Relaxed structures from a DFT study of a free-standing 0.72 nm thick (0001) film of TaN (P-6m2); 5 atomic layers, both faces Ta-terminated

They can include metastable forms, forms that only their symmetry keeps from distorting, and reference structures, such as a clean host or a free molecule. Many lattices were held, and may come from another functional.

A film (2 N and 3 Ta atoms), relaxed in PBEsol:
5
Lattice="2.9372 0 0 1.4686 2.5437 0 0 0 20.8" pbc="T T F"
Ta 0 0 7.534
N 2.937 1.696 8.987
Ta 0 0 10.4
N 2.937 1.696 11.813
Ta 0 0 13.266

A film (2 N and 3 Ta atoms, spin-polarized), relaxed in r2SCAN:
5
Lattice="2.9372 0 0 1.4686 2.5437 0 0 0 20.8" pbc="T T F"
Ta 0 0 7.508
N 2.937 1.696 8.978
Ta 0 0 10.4
N 2.937 1.696 11.822
Ta 0 0 13.292
